Relaxed surfaces of Mn2CoAl (F-43m)

Miller indices refer to the conventional cell with roughly a = 5.7 Å. A slab's termination, or an adsorbate's site, needn't be the most stable one. Unless it was free, the lattice is the bulk crystal's, which may come from another functional.

A (100) slab with Al4CoMn beyond the crystal's formula (Al7Co4Mn7, net moment 5.9 μB), relaxed in r2SCAN:
18
Lattice="4.1278 0 0 0 4.1278 0 0 0 25.9551" pbc="T T F"
Al 2.064 0 7.279
Al 0 2.064 7.292
Co 0 0 8.575
Mn 2.064 2.064 8.577
Mn 2.064 0 10.041
Al 0 2.064 10.042
Mn 0 0 11.507
Co 2.064 2.064 11.515
Al 2.064 0 12.978
Mn 0 2.064 12.978
Co 0 0 14.44
Mn 2.064 2.064 14.448
Mn 2.064 0 15.914
Al 0 2.064 15.913
Mn 0 0 17.378
Co 2.064 2.064 17.381
Al 2.064 0 18.677
Al 0 2.064 18.663

A (100) slab with Al4 beyond the crystal's formula (Al12Co8Mn16, net moment 19.5 μB), relaxed in r2SCAN:
36
Lattice="5.8375 0 0 0 5.8375 0 0 0 25.9551" pbc="T T F"
Mn 4.378 1.459 7.115
Al 1.459 1.459 7.236
Al 4.378 4.378 7.236
Al 1.459 4.378 7.275
Mn 5.814 0.024 8.569
Co 0.007 2.926 8.557
Mn 2.942 2.895 8.569
Co 2.912 5.83 8.557
Mn 1.459 1.459 10.039
Al 4.378 1.459 10.03
Mn 4.378 4.378 10.039
Al 1.459 4.378 10.066
Mn 2.923 0.004 11.509
Co 5.836 0.002 11.514
Co 2.921 2.917 11.514
Mn 5.833 2.915 11.509
Al 1.459 1.459 12.978
Mn 4.378 1.459 12.978
Mn 1.459 4.378 12.978
Al 4.378 4.378 12.978
Co 2.921 0.002 14.441
Mn 5.833 0.004 14.446
Mn 2.923 2.915 14.446
Co 5.836 2.917 14.441
Mn 1.459 1.459 15.916
Al 4.378 1.459 15.925
Al 1.459 4.378 15.889
Mn 4.378 4.378 15.916
Mn 2.942 0.024 17.386
Co 2.912 2.926 17.398
Mn 5.814 2.895 17.386
Co 0.007 5.83 17.398
Al 1.459 1.459 18.719
Al 1.459 4.378 18.68
Al 4.378 4.378 18.719
Mn 4.378 1.459 18.841

A (100) slab with AlMn beyond the crystal's formula (Al5Co4Mn9, net moment 11.6 μB), relaxed in r2SCAN:
18
Lattice="4.1278 0 0 0 4.1278 0 0 0 25.9551" pbc="T T F"
Mn 0 2.064 7.021
Al 2.064 0 7.103
Co 0 0 8.526
Mn 2.064 2.064 8.574
Mn 2.064 0 10.038
Al 0 2.064 10.052
Mn 0 0 11.507
Co 2.064 2.064 11.512
Al 2.064 0 12.978
Mn 0 2.064 12.978
Co 0 0 14.443
Mn 2.064 2.064 14.448
Mn 2.064 0 15.917
Al 0 2.064 15.903
Mn 0 0 17.381
Co 2.064 2.064 17.429
Al 2.064 0 18.853
Mn 0 2.064 18.934
